Relaxed structures: amorphous Hf43Al37Zr20 oxynitride with 29% N

A learned potential made each cell by melting and quenching, and DFT then relaxed it at 0 K.

A cell of the glass, with its volume free (Al14Hf17N18O44Zr8), relaxed in r2SCAN+rVV10:
101
Lattice="10.7901 0 0 0 10.7901 0 0 0 10.7901" pbc="T T T"
O 8.475 10.769 -0.001
Zr 1.36 0.111 0.197
N 1.21 4.388 0.293
O 8.812 3.434 0.473
Al 3.528 7.327 0.706
Hf 5.009 1.33 0.797
O 10.758 9.427 0.877
N 4.105 5.567 1.042
O 7.482 8.361 0.965
O 6.839 4.901 1.086
O 9.574 6.222 1.149
N 1.731 7.059 1.054
O 0.775 1.766 1.22
O 6.888 1.625 1.388
N 4.8 8.509 1.389
Al 8.13 0.377 1.68
Hf 2.228 5.066 1.823
O 2.315 10.121 1.953
Al 5.471 5.183 2.157
O 9.211 1.486 2.359
Hf 7.859 3.215 2.43
Zr 1.016 8.494 2.506
Al 10.716 2.203 2.696
O 9.967 3.801 2.791
Zr 6.378 8.416 2.788
O 5.637 3.617 2.867
N 4.776 0.956 2.981
O 2.83 3.481 3.019
Hf 9.707 5.771 3.072
N 7.623 10.124 3.15
O 5.522 6.43 3.426
O 1.086 5.43 3.545
Al 4.356 2.71 3.604
Hf 3.548 10.104 3.561
O 7.93 4.939 3.698
N 10.448 7.57 3.803
Al 6.478 0.68 3.907
N 2.549 8.003 3.904
O 0.211 10.016 3.886
O 7.827 7.463 4.05
O 0.659 2.045 4.247
O 7.466 2.14 4.179
Al 6.862 6.021 4.581
N 5.188 9.078 4.563
Hf 9.145 9.192 4.554
Zr 1.824 3.826 4.914
O 2.679 0.342 4.996
Al 0.522 0.474 5.113
Zr 4.021 7.396 5.121
Hf 1.053 6.933 5.28
N 3.99 3.054 5.351
O 9.438 0.276 5.471
O 6.386 0.484 5.677
O 0.171 5.085 5.836
N 2.841 5.624 5.842
N 5.807 5.705 6.082
Al 3.23 1.597 6.152
Hf 8.113 1.642 6.241
Al 6.111 9.62 6.163
Al 4.329 4.57 6.34
O 7.768 8.926 6.263
O 10.437 8.188 6.377
O 1.705 2.487 6.473
O 7.936 3.691 6.547
N 2.668 8.15 6.67
O 0.883 0.083 6.888
O 9.943 2.354 7.157
O 8.459 6.08 7.211
Hf 9.771 4.357 7.266
Al 7.009 5.006 7.28
O 5.195 9.34 7.637
Hf 8.83 8.005 7.727
N 3.822 1.351 7.838
Al 0.646 1.642 7.785
Hf 1.085 9.022 7.786
O 7.607 1.01 8.027
Hf 2.995 6.593 7.999
N 4.042 4.655 8.29
N 1.175 6.909 8.591
O 1.33 3.004 8.814
O 10.125 9.191 8.836
Hf 4.063 10.462 8.82
O 6.896 4.415 8.955
Zr 3.264 2.819 9.111
O 7.578 9.061 9.114
N 9.944 4.613 9.257
Al 7.332 0.064 9.397
O 2.225 9.715 9.353
O 0.239 1.009 9.514
O 9.187 7.04 9.652
O 4.082 7.308 9.719
O 6.566 6.602 9.931
Hf 5.192 5.093 10.01
N 5.644 10.666 10.202
Zr 0.392 6.156 10.309
Zr 10.643 2.968 10.404
Hf 8.23 5.242 10.374
Hf 5.92 8.43 10.407
O 3.188 1.075 10.53
O 4.804 3.096 10.582
Hf 9.154 8.825 10.65

A cell of the glass, with its volume free (Al14Hf17N18O44Zr8), relaxed in r2SCAN+rVV10:
101
Lattice="10.5701 0 0 0 10.5701 0 0 0 10.5701" pbc="T T T"
Hf 7.28 4.486 0.049
O 7.356 8.514 0.036
O 0.628 9.858 0.036
Hf 10.233 6.112 0.127
Al 5.57 8.164 0.078
O 3.807 7.518 0.265
Hf 3.726 0.921 0.453
Zr 7.002 1.36 0.699
O 2.672 4.66 0.834
O 5.487 4.528 1.117
O 1.178 6.969 1.076
O 8.454 5.832 1.239
O 5.475 9.569 1.261
O 0.063 4.293 1.364
O 2.183 1.847 1.492
Zr 9.837 10.244 1.495
O 5.137 1.895 1.716
N 7.641 3.171 1.711
Al 2.152 8.315 1.747
Al 7.307 8.989 1.751
O 3.072 9.996 1.928
N 7.816 0.171 2.245
O 9.006 8.51 2.333
O 10.544 1.249 2.589
Al 5.891 3.315 2.571
Hf 1.592 5.362 2.592
O 0.862 9.21 2.679
Zr 9.585 3.072 2.784
N 6.389 7.748 2.814
Hf 7.485 5.957 3.005
N 3.246 7.359 2.95
Hf 1.918 0.61 3.245
Hf 4.593 9.08 3.152
O 0.14 6.55 3.423
O 5.84 4.904 3.588
Al 7.411 0.675 3.929
N 0.513 3.961 3.959
O 8.47 4.337 4.024
O 2.956 4.816 3.99
O 6.329 2.297 4.146
O 5.792 10.455 4.136
Hf 10.093 8.372 4.167
Zr 4.325 6.303 4.278
N 3.058 1.973 4.365
Al 6.989 8.318 4.522
O 3.174 9.923 4.545
O 8.771 1.642 4.695
N 8.24 6.929 4.737
O 0.494 10.223 4.84
Zr 10.025 5.486 5.139
N 5.309 8.028 5.15
O 8.146 9.599 5.126
Hf 4.715 1.264 5.276
Hf 2.019 3.493 5.312
Zr 7.633 3.141 5.735
N 0.494 7.564 5.887
O 3.126 6.938 5.968
Hf 2.013 9.031 6.011
Hf 10.172 0.766 6.319
Al 7.497 6.307 6.386
O 5.737 5.663 6.471
O 1.078 2.151 6.606
N 8.457 4.825 6.613
N 0.584 4.758 6.664
N 5.802 2.73 6.765
O 3.183 4.381 6.785
O 6.156 10.33 6.914
O 3.625 1 6.98
Al 7.706 9.491 7.009
Hf 5.059 7.568 7.107
O 8.977 2.342 7.178
Al 4.866 4.296 7.195
Hf 1.893 6.134 7.36
O 3.517 8.919 7.401
N 1.166 10.325 7.442
N 7.32 7.72 7.529
Al 2.099 1.323 7.842
N 9.063 10.387 7.859
Hf 9.777 4.13 8.081
Hf 4.726 10.483 8.295
O 3.726 6.423 8.508
Al 6.015 2.554 8.651
O 1.552 7.753 8.683
Al 8.918 1.475 8.948
Hf 0.099 9.241 8.858
O 5.167 4.134 8.97
O 5.216 8.582 8.971
Al 3.235 8.217 9.2
O 10.409 2.478 9.299
O 0.742 5.016 9.339
O 8.632 5.433 9.313
Al 7.784 7.283 9.328
N 2.714 2.052 9.424
N 7.623 2.773 9.481
O 9.55 7.683 9.589
N 5.483 1.132 9.703
O 3.264 9.942 9.759
O 6.226 6.41 10.088
Zr 4.231 5.444 10.388
O 8.827 0.581 10.489
Zr 1.45 3.084 10.517

A cell of the glass, with its volume free (Al15Hf16N17O43Zr7), relaxed in r2SCAN+rVV10:
98
Lattice="10.7002 0 0 0 10.7002 0 0 0 10.7002" pbc="T T T"
N 10.201 8.071 0.067
O 7.651 9.941 0.123
O 0.201 4.911 0.17
O 5.542 6.177 0.168
N 9.604 2.103 0.47
Hf 3.005 2.519 0.48
N 6.808 2.51 0.538
O 4.642 8.833 0.459
O 4.228 0.939 0.7
O 2.592 4.822 0.743
O 8.396 5.703 0.727
Al 4.385 5.002 0.925
O 2.121 8.333 0.872
N 1.252 0.091 0.971
Zr 3.242 10.002 1.537
Hf 8.426 3.519 1.557
Al 5.183 7.639 1.65
Al 7.632 9.482 1.827
O 4.443 3.44 1.905
O 6.936 7.826 1.936
Hf 0.26 8.815 1.891
Hf 0.095 1.463 2.01
Hf 0.903 4.695 2.128
N 1.794 2.671 2.174
O 4.266 6.238 2.238
Zr 5.793 1.704 2.26
Al 7.819 6.362 2.351
N 9.323 9.975 2.416
O 0.791 6.755 2.452
O 6.994 4.841 2.603
N 9.996 3.723 2.891
N 6.567 10.548 2.916
O 4.252 8.629 2.954
O 7.643 2.393 3.217
Hf 2.671 7.043 3.208
O 3.963 0.781 3.264
O 1.781 9.073 3.366
Hf 3.21 3.093 3.574
O 8.902 6.744 3.591
N 2.269 4.925 3.815
O 10.286 1.221 3.914
Zr 8.371 0.284 4.061
O 5.323 2.865 4.231
Al 6.662 4.119 4.176
Hf 5.022 10.093 4.45
Hf 9.726 2.924 4.872
O 8.231 4.327 5.148
O 5.771 5.323 5.098
Al 8.918 6.023 5.137
Al 1.949 9.034 5.163
N 2.619 7.203 5.296
O 5.857 8.374 5.304
O 8.575 9.45 5.292
O 2.892 2.571 5.463
Zr 1.715 5.318 5.799
O 0.533 9.718 5.784
N 5.911 0.542 5.904
O 8.864 1.363 5.898
O 0.555 3.439 5.946
N 3.49 9.621 5.949
O 10.514 6.071 6.004
Al 4.255 7.844 6.078
Al 7.435 8.422 6.142
Hf 4.798 2.196 6.19
N 8.065 6.766 6.574
Hf 6.301 5.57 6.945
Zr 9.878 10.476 6.866
Al 1.855 2.502 7.037
O 5.52 3.627 7.297
O 0.625 1.238 7.477
O 2.365 4.294 7.478
N 4.948 6.919 7.48
Al 6.314 0.01 7.644
O 3.429 1.466 7.569
Al 9.778 6.768 7.551
O 7.612 9.497 7.617
Al 3.32 10.38 7.658
O 10.094 8.497 7.915
O 4.905 9.779 8.342
N 6.818 1.425 8.652
O 0.538 6.275 8.699
O 6.994 4.801 8.939
N 2.054 9.878 8.917
O 9.542 0.028 9.087
O 8.806 6.551 9.116
Hf 5.975 3.14 9.291
Hf 4.803 7.931 9.276
Hf 8.636 8.747 9.384
Zr 1.916 4.839 9.453
O 2.977 6.857 9.466
Zr 0.79 0.813 9.567
N 1.692 2.67 9.632
O 6.81 7.814 9.58
Hf 1.402 8.129 9.643
Al 7.19 6.137 10.046
O 4.246 3.83 10.057
Hf 8.064 1.092 10.221
Al 9.928 6.26 10.436

A cell of the glass, with its volume free (Al14Hf17N18O44Zr8), relaxed in r2SCAN+rVV10:
101
Lattice="10.744 0 0 0 10.744 0 0 0 10.744" pbc="T T T"
N 5.799 1.134 0.125
N 3.429 5.115 0.257
Zr 2.509 7.118 0.577
O 10.6 2.877 0.705
O 6.677 4.127 0.678
O 3.344 2.267 0.815
O 1.224 0.476 0.857
O 8.113 2.085 1.014
Al 0.11 4.623 1.126
Hf 5.318 5.585 1.29
Hf 9.964 1.064 1.498
Al 3.119 3.784 1.603
N 0.697 6.447 1.573
Zr 10.604 8.384 1.591
O 1.901 8.791 1.608
Hf 7.143 8.714 1.679
N 5.308 9.741 1.654
Al 7.919 3.609 1.8
O 4.159 7.221 1.864
O 9.158 4.819 1.95
O 6.898 6.661 2.018
Zr 6.226 0.93 2.092
N 7.992 10.578 2.248
Al 1.821 10.46 2.403
N 1.506 4.105 2.505
O 4.59 4.195 2.627
N 0.036 10.145 2.774
N 8.959 8.109 2.859
Al 4.339 8.671 2.855
N 10.052 2.174 3.245
O 7.232 2.999 3.346
Al 1.147 5.764 3.319
Hf 8.487 6.211 3.328
O 2.343 1.188 3.385
O 2.961 9.555 3.678
O 5.024 1.331 3.798
Hf 1.118 2.664 3.896
Zr 9.148 10.021 3.967
O 5.552 8.546 4.065
Al 8.649 2.48 4.336
O 10.294 5.739 4.306
N 2.284 6.655 4.38
Zr 5.456 3.204 4.688
O 7.267 5.641 4.739
Hf 3.581 0.328 5.021
O 8.553 0.932 5.158
Hf 1.674 8.4 5.202
O 7.862 9.12 5.439
N 1.297 3.983 5.626
O 4.712 5.02 5.593
Al 6.113 9.029 5.616
O 9.121 3.485 5.696
N 10.618 9.362 5.66
Al 10.336 4.742 5.798
O 1.739 0.829 5.914
O 3.87 2.193 6.075
Hf 2.784 5.623 6.139
Al 6.178 5.949 6.055
O 5.34 10.576 6.127
N 6.602 2.576 6.182
O 3.132 9.29 6.259
O 6.178 7.604 6.639
Al 9.108 9.035 6.61
Al 0.366 0.045 6.89
O 1.621 7.233 6.88
Hf 8.48 1.823 7.048
Hf 1.98 2.57 7.094
O 10.637 1.851 7.284
O 9.884 5.533 7.344
Hf 5.364 1.459 7.443
O 9.271 10.571 7.545
O 6.809 5.457 7.641
O 3.931 6.541 7.744
O 2.784 4.303 7.786
O 8.749 8.166 8.075
Al 8.373 4.937 8.209
Zr 3.054 8.371 8.159
O 1.235 9.956 8.263
O 7.102 0.935 8.417
O 5.152 8.732 8.587
N 8.597 3.214 8.677
Hf 6.702 7.37 8.724
N 3.971 0.57 8.977
N 5.2 3.14 9.013
N 1.666 2.152 9.085
Hf 4.214 4.965 9.082
Zr 10.436 6.672 9.065
Hf 10.525 2.762 9.484
O 8.477 6.153 9.513
O 1.679 7.159 9.453
Hf 8.831 9.83 9.45
Hf 2.027 0.299 9.754
Zr 7.027 2.582 9.977
O 0.065 4.86 9.988
O 5.585 6.286 10.019
O 9.717 0.785 10.087
Al 4.282 1.997 10.164
O 3.217 9.055 10.207
Hf 5.143 9.934 10.236
N 7.167 8.969 10.332
O 10.09 8.523 10.352

A cell of the glass, with its volume free (Al14Hf16N18O42Zr8), relaxed in r2SCAN+rVV10:
98
Lattice="10.513 0 0 0 10.513 0 0 0 10.513" pbc="T T T"
O 1.935 5.144 0.116
N 7.487 7.244 0.166
O 4.661 7.705 0.153
N 4.887 4.479 0.429
O 6.668 9.785 0.59
O 0.006 2.788 0.714
Hf 1.328 8.985 0.666
O 8.758 0.575 0.762
O 2.517 2.423 0.92
O 5.212 1.484 1.009
O 0.735 0.344 1.128
N 7.362 2.734 1.12
O 9.949 8.396 1.357
O 3.141 10.07 1.408
Al 3.634 1.249 1.617
Zr 9.033 6.578 1.568
Hf 6.069 8.137 1.648
Hf 1.415 4.102 1.705
Hf 6.979 0.77 1.894
Al 4.64 4.931 2.231
O 7.849 5.125 2.343
O 2.015 8.133 2.42
O 10.472 5.174 2.618
Zr 10.274 1.062 2.725
Al 7.298 3.517 2.758
O 2.921 4.964 2.795
N 5.043 6.702 2.806
N 7.722 7.634 2.926
O 6.013 9.7 3.079
Al 2.609 9.876 3.093
O 0.786 2.817 3.435
N 8.541 0.356 3.531
N 3.608 1.173 3.475
N 5.75 4.19 3.565
Zr 3.181 7.038 3.712
O 8.687 2.982 3.869
N 1.082 0.042 4.017
O 6.4 1.688 4.031
Hf 6.819 6.052 3.966
Al 9.942 4.255 4.107
Hf 7.766 9.185 4.267
N 3.45 9.021 4.542
Zr 2.184 1.958 4.717
Hf 4.931 10.51 4.719
O 8.778 5.478 4.848
Al 8.073 1.628 5.013
N 1.284 7.041 5.152
Zr 5.262 3.146 5.302
O 3.22 3.665 5.416
O 3.898 6.253 5.641
O 6.452 7.14 5.613
O 8.986 8.351 5.625
Hf 1.569 9.066 5.554
O 0.432 4.24 5.663
N 6.679 10.013 5.907
Zr 9.864 6.658 6.083
Hf 2.191 5.303 6.189
N 4.478 1.239 6.281
O 9.387 1.462 6.293
O 7.027 2.395 6.401
O 1.697 1.55 6.63
O 6.104 4.62 6.564
Al 5.231 6.207 6.811
O 0.272 9.652 7.039
Zr 7.271 8.35 7.209
O 2.656 8.881 7.354
Hf 0.372 3.018 7.542
Al 9.549 0.256 7.605
Hf 6.235 0.821 7.625
Al 7.305 3.68 7.707
O 8.511 6.759 7.692
O 0.581 7 7.797
N 1.682 4.694 8.026
Hf 3.214 1.121 8.063
N 5.574 7.56 8.088
N 9.153 3.867 8.258
Al 1.068 8.688 8.329
O 4.279 5.482 8.367
N 7.968 10.003 8.362
O 4.801 10.293 8.631
O 10.192 1.351 8.915
N 4.515 2.464 8.872
Hf 3.989 8.536 8.923
O 7.029 2.272 8.991
O 1.841 2.475 8.993
Al 8.733 5.567 8.966
O 7.074 4.906 9.064
Al 1.094 6.045 9.279
Hf 3.278 4.009 9.4
O 2.127 10.438 9.48
O 10.385 9.095 9.557
O 2.054 7.707 9.669
Hf 5.7 6.116 9.838
Zr 8.804 2.451 10.178
O 9.976 5.935 10.155
Al 1.182 1.439 10.289
Hf 8.519 9.225 10.315
Al 5.739 2.8 10.403

A cell of the glass, with its volume free (Al15Hf16N17O43Zr7), relaxed in r2SCAN+rVV10:
98
Lattice="10.5896 0 0 0 10.5896 0 0 0 10.5896" pbc="T T T"
O 7.612 7.838 0.002
Al 6.346 6.636 0.072
N 2.383 7.09 0.053
Al 2.232 1.19 0.252
O 4.413 4.445 0.433
Hf 3.799 8.624 0.403
O 3.932 1.576 0.648
Zr 2.464 4.952 0.584
Hf 0.912 8.827 0.649
N 1.434 3.001 0.677
Hf 8.118 3.537 1.019
Hf 9.518 0.433 1.148
N 7.256 5.423 1.131
O 5.116 7.065 1.296
O 7.616 0.45 1.386
O 6.237 2.915 1.428
Zr 8.892 7.07 1.441
O 1.21 0.454 1.601
Hf 5.676 0.843 1.805
Al 5.622 4.67 1.768
O 9.648 4.699 1.998
N 9.882 9.1 2.02
N 4.753 9.646 1.969
O 2.08 8.447 2.448
O 9.477 2.068 2.466
Hf 0.703 3.356 2.556
N 2.198 4.881 2.625
Al 5.661 8.151 2.684
O 7.424 7.963 2.881
Zr 2.711 0.353 3.124
N 4.342 1.638 3.308
N 4.955 4.751 3.427
O 9.739 6.807 3.439
O 7.767 3.648 3.567
Hf 0.427 8.58 3.63
Al 9.1 5.023 3.738
Al 8.282 1.959 3.776
O 6.836 0.951 3.888
N 1.746 2.198 3.92
Zr 3.177 6.482 3.861
Hf 3.498 3.403 4.025
N 4.848 7.515 4.199
Al 8.273 7.577 4.42
O 0.976 10.335 4.403
O 3.801 10.133 4.633
O 10.282 4.186 4.712
O 7.851 5.863 4.721
Hf 6.34 4.387 4.958
Hf 5.256 0.959 5.131
O 1.837 7.733 5.063
O 9.216 1.676 5.204
O 9.758 8.429 5.349
O 3.08 5.121 5.353
O 4.822 2.878 5.548
Hf 0.715 1.375 5.618
Al 5.787 7.373 5.741
O 7.24 8.408 5.659
Hf 3.17 9.249 6.332
O 7.286 3.31 6.441
Al 0.541 7.652 6.44
Al 10.499 4.324 6.464
O 6.01 5.721 6.462
N 2.188 0.485 6.825
Hf 8.678 9.648 6.777
Al 8.52 1.984 6.87
Al 2.288 5.005 6.903
O 4.638 7.907 6.949
O 4.758 10.528 6.949
O 7.249 0.625 6.985
N 1.442 3.263 6.953
N 0.63 5.916 6.963
N 9.983 0.634 7.308
Al 2.64 2.047 7.673
O 9.379 3.509 7.665
N 1.812 8.427 7.665
O 9.967 8.418 7.855
Zr 7.275 4.818 8.007
O 3.112 5.826 8.228
O 4.066 2.741 8.356
O 8.497 6.214 8.399
Al 4.484 6.912 8.391
O 7.643 9.029 8.384
Hf 0.935 10.196 8.391
Hf 5.975 10.115 8.463
Hf 1.11 6.779 8.967
O 1.658 1.56 9.141
O 5.812 6 9.103
Al 8.769 7.803 9.167
Zr 0.268 3.045 9.33
O 4.951 8.47 9.361
O 7.044 3.548 9.585
O 0.926 4.879 9.613
O 5.941 0.814 9.896
Zr 5.147 2.736 9.959
O 10.272 10.189 10.074
N 2.403 9.917 10.205
O 9.338 2.365 10.436
N 10.214 7.372 10.378
